Relaxed structures: Fm-3m Au(111) on R-3m Sr3P2O8(0001)

13 cells of Au(111) on 4 of Sr3P2O8(0001), with [4-1-3] along [1-210]; the film is strained by +2.3% and +2.3% in the plane and −3.0% along its normal. The learned potential PET-MAD placed the film on the substrate, for up to three pairs of terminations. DFT then relaxed up to 6 Å on each side of the interface, with the rest of the substrate held and the rest of the film rigid, and the same atoms of each slab alone.

The interface (Au65O96P24Sr36), relaxed in r2SCAN+rVV10:
221
Lattice="10.7265 0 0 -5.3633 9.2895 0 0 0 43.2" pbc="T T F"
Sr -2.68 4.644 6.571
Sr 2.683 4.644 6.571
Sr -5.362 9.288 6.571
Sr 0.001 9.288 6.571
O 2.671 0.104 6.933
O 8.034 0.104 6.933
O 1.434 2.281 6.942
O 3.938 2.265 6.945
O 6.798 2.281 6.942
O 9.301 2.265 6.945
O -0.011 4.748 6.933
O 5.352 4.748 6.933
O -1.247 6.926 6.942
O 1.256 6.91 6.945
O 4.116 6.926 6.942
O 6.619 6.91 6.945
P 2.681 1.547 7.477
P 8.044 1.547 7.477
P -0.001 6.192 7.477
P 5.363 6.192 7.477
Sr 0.002 3.102 8.884
Sr 5.365 3.102 8.884
O 2.68 4.639 8.878
O 8.043 4.639 8.878
Sr -2.68 7.747 8.884
Sr 2.684 7.747 8.884
O -0.002 9.284 8.878
O 5.362 9.284 8.878
O 2.679 1.536 9.019
O 8.042 1.536 9.019
O -0.003 6.18 9.019
O 5.36 6.18 9.019
P -2.682 4.644 10.412
P 2.681 4.644 10.412
P -5.364 9.289 10.412
P -0.001 9.289 10.412
O 0.002 1.458 10.918
O 5.365 1.458 10.918
O -1.422 3.913 10.922
O 1.417 3.918 10.922
O 3.942 3.913 10.922
O 6.78 3.918 10.922
O -2.68 6.102 10.918
O 2.683 6.102 10.918
O -4.103 8.558 10.922
O -1.265 8.563 10.922
O 1.26 8.558 10.922
O 4.099 8.563 10.922
Sr 2.682 1.548 11.445
Sr 8.045 1.548 11.445
Sr 0 6.193 11.445
Sr 5.363 6.193 11.445
Sr 0 3.096 12.998
Sr 5.363 3.096 12.998
Sr -2.682 7.741 12.998
Sr 2.682 7.741 12.998
O 1.258 0.726 13.537
O 4.105 0.726 13.537
O 6.621 0.726 13.537
O 9.469 0.726 13.537
O 2.682 3.192 13.537
O 8.045 3.192 13.537
O -1.424 5.371 13.537
O 1.424 5.371 13.537
O 3.939 5.371 13.537
O 6.787 5.371 13.537
O 0 7.837 13.537
O 5.363 7.837 13.537
P 0 0 14.063
P 5.363 0 14.063
P -2.682 4.645 14.063
P 2.682 4.645 14.063
O 0 3.096 15.431
O 5.363 3.096 15.431
O -2.682 7.741 15.431
O 2.682 7.741 15.431
Sr 2.682 1.548 15.512
Sr 8.045 1.548 15.512
Sr 0 6.193 15.512
Sr 5.363 6.193 15.512
O 0 0 15.592
O 5.363 0 15.592
O -2.682 4.645 15.592
O 2.682 4.645 15.592
P 0 3.096 16.96
P 5.363 3.096 16.96
P -2.682 7.741 16.96
P 2.682 7.741 16.96
O -1.258 2.37 17.486
O 1.258 2.37 17.486
O 4.105 2.37 17.486
O 6.621 2.37 17.486
O 0 4.549 17.486
O 5.363 4.549 17.486
O -3.939 7.015 17.486
O -1.424 7.015 17.486
O 1.424 7.015 17.486
O 3.939 7.015 17.486
O -2.682 9.194 17.486
O 2.682 9.194 17.486
Sr 0 0 18.026
Sr 5.363 0 18.026
Sr -2.682 4.645 18.026
Sr 2.682 4.645 18.026
Sr 2.682 1.548 19.578
Sr 8.045 1.548 19.578
Sr 0 6.193 19.578
Sr 5.363 6.193 19.578
O 0.006 1.635 20.101
O 5.349 1.637 20.099
O -1.264 3.819 20.091
O 1.263 3.825 20.12
O 4.088 3.825 20.103
O 6.617 3.824 20.112
O -2.677 6.275 20.11
O 2.682 6.291 20.093
O -3.938 8.466 20.088
O -1.412 8.464 20.117
O 1.422 8.481 20.094
O 3.95 8.479 20.13
P -0.003 3.092 20.61
P 5.35 3.095 20.611
P -2.681 7.736 20.611
P 2.679 7.746 20.611
O 8.017 1.58 22.035
O 0.007 6.147 22.031
O 5.321 6.194 22.014
Sr 0.074 0.013 22.146
Sr 5.39 0.013 22.142
O 2.592 1.513 22.066
O -0.032 3.085 22.143
O 5.335 3.083 22.143
Sr 8.064 4.609 22.136
Sr 2.683 4.686 22.144
O -2.707 7.743 22.143
O 2.642 7.727 22.143
P 8.053 1.536 23.575
P 2.687 1.558 23.605
P -0.013 6.191 23.571
P 5.363 6.192 23.555
O 6.812 0.796 24.113
O 9.322 0.808 24.069
O 3.97 0.863 24.092
O 2.683 3.021 24.102
O 8.054 2.974 24.144
O 6.614 5.443 24.058
O -1.269 5.465 24.104
O 1.237 5.48 24.139
O 4.104 5.492 24.112
O -0.027 7.646 24.073
O 5.402 7.64 24.09
O 1.464 0.831 24.221
Sr 0.002 3.107 24.46
Sr 5.375 3.104 24.46
Sr -2.678 7.721 24.46
Sr 2.691 7.744 24.458
Au 1.812 0.815 27.218
Au 2.695 3.654 27.241
Au 9.661 0.141 27.265
Au 4.713 1.514 27.329
Au 7.621 2.309 27.261
Au -2.257 5.158 27.256
Au 0.666 5.818 27.251
Au 6.356 7.29 27.327
Au 1.433 8.739 27.35
Au 5.594 4.446 27.386
Au 3.514 6.51 27.367
Au -1.394 7.967 27.39
Au -0.224 2.989 27.492
Au 8.069 0.623 29.603
Au 0.222 1.26 29.623
Au 3.062 2.009 29.586
Au 5.981 2.715 29.607
Au -1.907 3.471 29.633
Au 1.083 4.19 29.623
Au 3.925 4.843 29.628
Au 6.835 5.633 29.623
Au -1 6.264 29.605
Au 1.848 7.033 29.608
Au 4.727 7.742 29.619
Au -3.088 8.468 29.601
Au -0.199 9.174 29.652
Au 3.529 0.369 31.887
Au 6.417 1.083 31.887
Au 9.305 1.798 31.887
Au 1.466 2.512 31.887
Au 4.354 3.227 31.887
Au 7.242 3.941 31.887
Au -0.597 4.656 31.887
Au 2.291 5.371 31.887
Au 5.179 6.085 31.887
Au -2.66 6.8 31.887
Au 0.228 7.514 31.887
Au 3.116 8.229 31.887
Au -4.722 8.944 31.887
Au 9.721 0.129 34.179
Au 1.882 0.843 34.179
Au 4.77 1.558 34.179
Au 7.658 2.272 34.179
Au -0.18 2.987 34.179
Au 2.708 3.702 34.179
Au 5.596 4.416 34.179
Au -2.243 5.131 34.179
Au 0.645 5.845 34.179
Au 3.533 6.56 34.179
Au 6.421 7.275 34.179
Au -1.418 7.989 34.179
Au 1.47 8.704 34.179
Au 8.071 0.606 36.521
Au 0.233 1.321 36.521
Au 3.121 2.035 36.521
Au 6.008 2.75 36.521
Au -1.83 3.465 36.521
Au 1.058 4.179 36.521
Au 3.946 4.894 36.521
Au 6.834 5.608 36.521
Au -1.005 6.323 36.521
Au 1.883 7.037 36.521
Au 4.771 7.752 36.521
Au -3.068 8.466 36.521
Au -0.18 9.181 36.521

The strained slab of Fm-3m Au(111) alone (Au65), relaxed in r2SCAN+rVV10:
65
Lattice="10.7265 0 0 -5.3633 9.2895 0 0 0 22.4" pbc="T T F"
Au 9.689 0.122 6.636
Au 1.85 0.836 6.636
Au 4.738 1.551 6.636
Au 7.626 2.265 6.636
Au -0.213 2.98 6.636
Au 2.675 3.695 6.636
Au 5.563 4.409 6.636
Au -2.275 5.124 6.636
Au 0.612 5.838 6.636
Au 3.5 6.553 6.636
Au 6.388 7.268 6.636
Au -1.45 7.982 6.636
Au 1.438 8.697 6.636
Au 8.039 0.59 8.93
Au 0.2 1.304 8.93
Au 3.088 2.019 8.93
Au 5.976 2.733 8.93
Au -1.862 3.448 8.93
Au 1.026 4.162 8.93
Au 3.913 4.877 8.93
Au 6.801 5.592 8.93
Au -1.037 6.306 8.93
Au 1.851 7.021 8.93
Au 4.739 7.735 8.93
Au -3.1 8.45 8.93
Au -0.212 9.165 8.93
Au 3.508 0.361 11.199
Au 6.396 1.076 11.199
Au 9.284 1.79 11.199
Au 1.445 2.505 11.199
Au 4.333 3.22 11.199
Au 7.221 3.934 11.199
Au -0.617 4.649 11.199
Au 2.271 5.363 11.199
Au 5.158 6.078 11.199
Au -2.68 6.793 11.199
Au 0.208 7.507 11.199
Au 3.096 8.222 11.199
Au -4.743 8.936 11.199
Au 9.7 0.122 13.491
Au 1.862 0.836 13.491
Au 4.75 1.551 13.491
Au 7.638 2.265 13.491
Au -0.201 2.98 13.491
Au 2.687 3.695 13.491
Au 5.575 4.409 13.491
Au -2.264 5.124 13.491
Au 0.624 5.838 13.491
Au 3.512 6.553 13.491
Au 6.4 7.267 13.491
Au -1.439 7.982 13.491
Au 1.449 8.697 13.491
Au 8.051 0.599 15.833
Au 0.212 1.314 15.833
Au 3.1 2.028 15.833
Au 5.988 2.743 15.833
Au -1.851 3.457 15.833
Au 1.037 4.172 15.833
Au 3.925 4.886 15.833
Au 6.813 5.601 15.833
Au -1.026 6.316 15.833
Au 1.862 7.03 15.833
Au 4.75 7.745 15.833
Au -3.088 8.459 15.833
Au -0.201 9.174 15.833
